Relaxed point defects in GeGa3Ni4 (Im-3m)

Each is one defect in a periodic cell, named by the atoms that it adds and removes. Nearby atoms may have rearranged, and its site needn't be the most stable one. Unless it was free, the lattice is the bulk crystal's, which may come from another functional.

One interstitial C atom (CGa24Ge8Ni32), relaxed in r2SCAN with the lattice free:
65
Lattice="5.7052 5.7052 -5.9876 5.7052 5.7052 5.9877 5.7052 -5.7052 5.9876" pbc="T T T"
Ge 5.707 5.705 -5.389
Ni 4.232 4.23 -4.278
Ni 7.182 4.23 -4.278
Ni 7.182 7.18 -4.278
Ga 5.707 2.771 -2.909
Ga 5.707 5.705 -2.754
Ni 4.184 4.182 -1.492
Ni 7.23 4.182 -1.492
Ni 7.23 7.228 -1.492
Ga 5.707 2.799 -0.063
Ge 5.707 5.705 -0.101
Ga 8.612 5.705 -0.063
Ga 2.773 2.77 -0.012
Ga 8.641 2.77 -0.012
Ga 8.641 8.639 -0.012
Ga 2.761 -0.001 0.054
Ga 8.653 -0.001 0.054
Ga 11.412 2.759 0.054
Ga 11.412 8.65 0.054
Ni 4.241 4.238 1.35
Ni 7.173 4.238 1.35
Ni 7.173 7.171 1.35
Ni 4.275 1.394 1.45
Ni 7.139 1.394 1.45
Ni 10.017 4.272 1.45
Ni 10.017 7.137 1.45
Ni 9.937 1.474 1.71
Ga 5.707 5.705 2.634
Ga 5.707 2.835 2.865
Ga 8.577 5.705 2.865
Ga 5.707 -0.001 2.995
Ge 2.904 2.902 2.981
Ge 8.51 2.902 2.981
Ga 11.412 5.705 2.995
Ge 8.51 8.507 2.981
Ga 2.935 -0.001 3.079
Ga 8.479 -0.001 3.079
Ga 11.412 2.933 3.079
Ni 4.33 4.327 4.337
Ni 7.085 4.327 4.337
Ni 7.085 7.082 4.337
Ni 4.351 -1.516 4.512
Ni 7.063 -1.516 4.512
Ni 4.351 1.514 4.512
Ni 7.063 1.514 4.512
Ni 9.889 1.522 4.495
Ni 9.897 4.349 4.512
Ni 12.927 4.349 4.512
Ni 9.897 7.061 4.512
Ni 12.927 7.061 4.512
C 5.707 5.705 4.689
Ga 8.507 -0.001 5.924
Ga 11.412 2.905 5.924
Ge 5.707 -0.001 5.962
Ga 8.478 2.934 5.975
Ge 11.412 5.705 5.962
Ni 9.946 1.466 7.337
Ni 7.102 -1.433 7.438
Ni 7.102 1.432 7.438
Ni 9.98 4.31 7.438
Ni 12.845 4.31 7.438
Ga 8.543 -0.001 8.852
Ga 11.412 2.869 8.852
Ge 8.61 2.802 8.969
Ni 10.035 1.377 10.325
